Relaxed surfaces of Pt9Hf2Pd4 (Cmmm)

Miller indices refer to the conventional cell with roughly a = 4.0 Å, b = 59.5 Å, c = 4.0 Å. A slab's termination, or an adsorbate's site, needn't be the most stable one. Unless it was free, the lattice is the bulk crystal's, which may come from another functional.

A (010) slab (4 Hf, 8 Pd and 18 Pt atoms), relaxed in r2SCAN:
30
Lattice="3.9755 0 0 0 3.9763 0 0 0 42.8596" pbc="T T F"
Pd 0 0 7.537
Pd 1.988 1.988 7.6
Pt 1.988 0 9.521
Pt 0 1.988 9.521
Hf 0 0 11.49
Pt 1.988 1.988 11.486
Pt 1.988 0 13.453
Pt 0 1.988 13.452
Pd 1.988 1.988 15.438
Pd 0 0 15.451
Pt 1.988 0 17.451
Pt 0 1.988 17.451
Hf 0 0 19.363
Pt 1.988 1.988 19.442
Pt 1.988 0 21.43
Pt 0 1.988 21.43
Pt 1.988 1.988 23.417
Hf 0 0 23.496
Pt 1.988 0 25.409
Pt 0 1.988 25.409
Pd 0 0 27.408
Pd 1.988 1.988 27.421
Pt 1.988 0 29.407
Pt 0 1.988 29.407
Hf 0 0 31.37
Pt 1.988 1.988 31.374
Pt 1.988 0 33.339
Pt 0 1.988 33.338
Pd 0 0 35.322
Pd 1.988 1.988 35.26

A (010) slab with H added as an adsorbate (1 H, 8 Hf, 16 Pd and 36 Pt atoms), relaxed in r2SCAN with the first 52 atoms held:
61
Lattice="3.9755 3.9763 0 -3.9755 3.9763 0 0 0 42.8596" pbc="T T F"
Pd 0 0 6.287
Pd -1.988 1.988 6.35
Pd 1.988 1.988 6.35
Pd 0 3.976 6.287
Pt 0 1.988 8.271
Pt -1.988 3.976 8.271
Pt 1.988 3.976 8.271
Pt 0 5.965 8.271
Hf 0 0 10.24
Pt -1.988 1.988 10.236
Pt 1.988 1.988 10.236
Hf 0 3.976 10.24
Pt 0 1.988 12.203
Pt -1.988 3.976 12.203
Pt 1.988 3.976 12.203
Pt 0 5.965 12.203
Pd 0 0 14.201
Pd -1.988 1.988 14.188
Pd 1.988 1.988 14.188
Pd 0 3.976 14.201
Pt 0 1.988 16.201
Pt -1.988 3.976 16.201
Pt 1.988 3.976 16.201
Pt 0 5.965 16.201
Hf 0 0 18.113
Hf 0 3.976 18.113
Pt -1.988 1.988 18.192
Pt 1.988 1.988 18.192
Pt 0 1.988 20.18
Pt -1.988 3.976 20.18
Pt 1.988 3.976 20.18
Pt 0 5.965 20.18
Hf 0 0 22.246
Pt -1.988 1.988 22.167
Pt 1.988 1.988 22.167
Hf 0 3.976 22.246
Pt 0 1.988 24.159
Pt -1.988 3.976 24.159
Pt 1.988 3.976 24.159
Pt 0 5.965 24.159
Pd 0 0 26.158
Pd -1.988 1.988 26.171
Pd 1.988 1.988 26.171
Pd 0 3.976 26.158
Pt 0 1.988 28.157
Pt -1.988 3.976 28.157
Pt 1.988 3.976 28.157
Pt 0 5.965 28.157
Hf 0 0 30.12
Pt -1.988 1.988 30.124
Pt 1.988 1.988 30.124
Hf 0 3.976 30.12
Pt -0.005 1.98 32.078
Pt -1.996 3.971 32.078
Pt 1.983 3.977 32.097
Pt 0.001 5.96 32.097
Pd 1.955 1.955 34.031
Pd 1.979 5.955 34.008
Pd 3.949 3.95 34.092
Pd -0.014 3.963 34.076
H 0.959 0.966 35.041

A (010) slab with H added as an adsorbate (1 H, 8 Hf, 16 Pd and 36 Pt atoms), relaxed in r2SCAN with the first 52 atoms held:
61
Lattice="3.9755 3.9763 0 -3.9755 3.9763 0 0 0 42.8596" pbc="T T F"
Pd 0 0 6.287
Pd -1.988 1.988 6.35
Pd 1.988 1.988 6.35
Pd 0 3.976 6.287
Pt 0 1.988 8.271
Pt -1.988 3.976 8.271
Pt 1.988 3.976 8.271
Pt 0 5.965 8.271
Hf 0 0 10.24
Pt -1.988 1.988 10.236
Pt 1.988 1.988 10.236
Hf 0 3.976 10.24
Pt 0 1.988 12.202
Pt -1.988 3.976 12.203
Pt 1.988 3.976 12.203
Pt 0 5.965 12.202
Pd 0 0 14.201
Pd -1.988 1.988 14.188
Pd 1.988 1.988 14.188
Pd 0 3.976 14.201
Pt 0 1.988 16.201
Pt -1.988 3.976 16.201
Pt 1.988 3.976 16.201
Pt 0 5.965 16.201
Hf 0 0 18.113
Hf 0 3.976 18.113
Pt -1.988 1.988 18.192
Pt 1.988 1.988 18.192
Pt 0 1.988 20.18
Pt -1.988 3.976 20.18
Pt 1.988 3.976 20.18
Pt 0 5.965 20.18
Hf 0 0 22.246
Pt -1.988 1.988 22.167
Pt 1.988 1.988 22.167
Hf 0 3.976 22.246
Pt 0 1.988 24.159
Pt -1.988 3.976 24.159
Pt 1.988 3.976 24.159
Pt 0 5.965 24.159
Pd 0 0 26.158
Pd -1.988 1.988 26.171
Pd 1.988 1.988 26.171
Pd 0 3.976 26.158
Pt 0 1.988 28.157
Pt -1.988 3.976 28.157
Pt 1.988 3.976 28.157
Pt 0 5.965 28.157
Hf 0 0 30.12
Pt -1.988 1.988 30.124
Pt 1.988 1.988 30.124
Hf 0 3.976 30.12
Pt 0 1.988 32.044
Pt -1.988 3.976 32.084
Pt 1.988 3.976 32.084
Pt 0 5.965 32.139
Pd -1.935 1.988 34.023
Pd 1.935 1.988 34.023
Pd 0 0.015 34.097
Pd 0 3.961 34.097
H 0 1.988 34.501

A (010) slab with H added as an adsorbate (1 H, 8 Hf, 16 Pd and 36 Pt atoms), relaxed in r2SCAN with the first 52 atoms held:
61
Lattice="3.9755 3.9763 0 -3.9755 3.9763 0 0 0 42.8596" pbc="T T F"
Pd 0 0 6.287
Pd -1.988 1.988 6.35
Pd 1.988 1.988 6.35
Pd 0 3.976 6.287
Pt 0 1.988 8.271
Pt -1.988 3.976 8.271
Pt 1.988 3.976 8.271
Pt 0 5.965 8.271
Hf 0 0 10.24
Pt -1.988 1.988 10.236
Pt 1.988 1.988 10.236
Hf 0 3.976 10.24
Pt 0 1.988 12.202
Pt -1.988 3.976 12.203
Pt 1.988 3.976 12.203
Pt 0 5.965 12.202
Pd 0 0 14.201
Pd -1.988 1.988 14.188
Pd 1.988 1.988 14.188
Pd 0 3.976 14.201
Pt 0 1.988 16.201
Pt -1.988 3.976 16.201
Pt 1.988 3.976 16.201
Pt 0 5.965 16.201
Hf 0 0 18.113
Hf 0 3.976 18.113
Pt -1.988 1.988 18.192
Pt 1.988 1.988 18.192
Pt 0 1.988 20.18
Pt -1.988 3.976 20.18
Pt 1.988 3.976 20.18
Pt 0 5.965 20.18
Hf 0 0 22.246
Pt -1.988 1.988 22.167
Pt 1.988 1.988 22.167
Hf 0 3.976 22.246
Pt 0 1.988 24.159
Pt -1.988 3.976 24.159
Pt 1.988 3.976 24.159
Pt 0 5.965 24.159
Pd 0 0 26.158
Pd -1.988 1.988 26.171
Pd 1.988 1.988 26.171
Pd 0 3.976 26.158
Pt 0 1.988 28.157
Pt -1.988 3.976 28.157
Pt 1.988 3.976 28.157
Pt 0 5.965 28.157
Hf 0 0 30.12
Pt -1.988 1.988 30.124
Pt 1.988 1.988 30.124
Hf 0 3.976 30.12
Pt 0 1.992 32.086
Pt -1.984 3.976 32.086
Pt 1.984 3.976 32.086
Pt 0 5.961 32.086
Pd -1.988 1.988 34.008
Pd 1.988 1.988 34.008
Pd 0 0 34.075
Pd 0 3.976 34.072
H 0 0 35.613

A (010) slab with OH added as an adsorbate (1 H, 8 Hf, 1 O, 16 Pd and 36 Pt atoms), relaxed in r2SCAN with the first 52 atoms held:
62
Lattice="3.9755 3.9763 0 -3.9755 3.9763 0 0 0 42.8596" pbc="T T F"
Pd 0 0 6.287
Pd -1.988 1.988 6.35
Pd 1.988 1.988 6.35
Pd 0 3.976 6.287
Pt 0 1.988 8.271
Pt -1.988 3.976 8.271
Pt 1.988 3.976 8.271
Pt 0 5.965 8.271
Hf 0 0 10.24
Pt -1.988 1.988 10.236
Pt 1.988 1.988 10.236
Hf 0 3.976 10.24
Pt 0 1.988 12.202
Pt -1.988 3.976 12.203
Pt 1.988 3.976 12.203
Pt 0 5.965 12.202
Pd 0 0 14.201
Pd -1.988 1.988 14.188
Pd 1.988 1.988 14.188
Pd 0 3.976 14.201
Pt 0 1.988 16.201
Pt -1.988 3.976 16.201
Pt 1.988 3.976 16.201
Pt 0 5.965 16.201
Hf 0 0 18.113
Hf 0 3.976 18.113
Pt -1.988 1.988 18.192
Pt 1.988 1.988 18.192
Pt 0 1.988 20.18
Pt -1.988 3.976 20.18
Pt 1.988 3.976 20.18
Pt 0 5.965 20.18
Hf 0 0 22.246
Pt -1.988 1.988 22.167
Pt 1.988 1.988 22.167
Hf 0 3.976 22.246
Pt 0 1.988 24.159
Pt -1.988 3.976 24.159
Pt 1.988 3.976 24.159
Pt 0 5.965 24.159
Pd 0 0 26.158
Pd -1.988 1.988 26.171
Pd 1.988 1.988 26.171
Pd 0 3.976 26.158
Pt 0 1.988 28.157
Pt -1.988 3.976 28.157
Pt 1.988 3.976 28.157
Pt 0 5.965 28.157
Hf 0 0 30.12
Pt -1.988 1.988 30.124
Pt 1.988 1.988 30.124
Hf 0 3.976 30.12
Pt 0 1.988 32.037
Pt -1.988 3.977 32.07
Pt 1.988 3.976 32.07
Pt 0 5.965 32.185
Pd -1.983 5.964 34.007
Pd 1.983 5.966 34.006
Pd 0 4.002 34.117
Pd -0.001 7.929 34.117
O 0.003 1.988 35.208
H 0.006 1.986 36.173

A (010) slab with OH added as an adsorbate (1 H, 8 Hf, 1 O, 16 Pd and 36 Pt atoms), relaxed in r2SCAN with the first 52 atoms held:
62
Lattice="3.9755 3.9763 0 -3.9755 3.9763 0 0 0 42.8596" pbc="T T F"
Pd 0 0 6.287
Pd -1.988 1.988 6.35
Pd 1.988 1.988 6.35
Pd 0 3.976 6.287
Pt 0 1.988 8.271
Pt -1.988 3.976 8.271
Pt 1.988 3.976 8.271
Pt 0 5.965 8.271
Hf 0 0 10.24
Pt -1.988 1.988 10.236
Pt 1.988 1.988 10.236
Hf 0 3.976 10.24
Pt 0 1.988 12.202
Pt -1.988 3.976 12.203
Pt 1.988 3.976 12.203
Pt 0 5.965 12.202
Pd 0 0 14.201
Pd -1.988 1.988 14.188
Pd 1.988 1.988 14.188
Pd 0 3.976 14.201
Pt 0 1.988 16.201
Pt -1.988 3.976 16.201
Pt 1.988 3.976 16.201
Pt 0 5.965 16.201
Hf 0 0 18.113
Hf 0 3.976 18.113
Pt -1.988 1.988 18.192
Pt 1.988 1.988 18.192
Pt 0 1.988 20.18
Pt -1.988 3.976 20.18
Pt 1.988 3.976 20.18
Pt 0 5.965 20.18
Hf 0 0 22.246
Pt -1.988 1.988 22.167
Pt 1.988 1.988 22.167
Hf 0 3.976 22.246
Pt 0 1.988 24.159
Pt -1.988 3.976 24.159
Pt 1.988 3.976 24.159
Pt 0 5.965 24.159
Pd 0 0 26.158
Pd -1.988 1.988 26.171
Pd 1.988 1.988 26.171
Pd 0 3.976 26.158
Pt 0 1.988 28.157
Pt -1.988 3.976 28.157
Pt 1.988 3.976 28.157
Pt 0 5.965 28.157
Hf 0 0 30.12
Pt -1.988 1.988 30.124
Pt 1.988 1.988 30.124
Hf 0 3.976 30.12
Pt 0.012 1.988 32.064
Pt -1.983 3.971 32.08
Pt 1.992 3.982 32.08
Pt -0.03 5.965 32.132
Pd -1.942 5.965 34.009
Pd 1.982 5.965 33.959
Pd -3.954 3.985 34.117
Pd 0.022 3.968 34.117
H -0.173 1.988 35.579
O 0.8 1.988 35.614
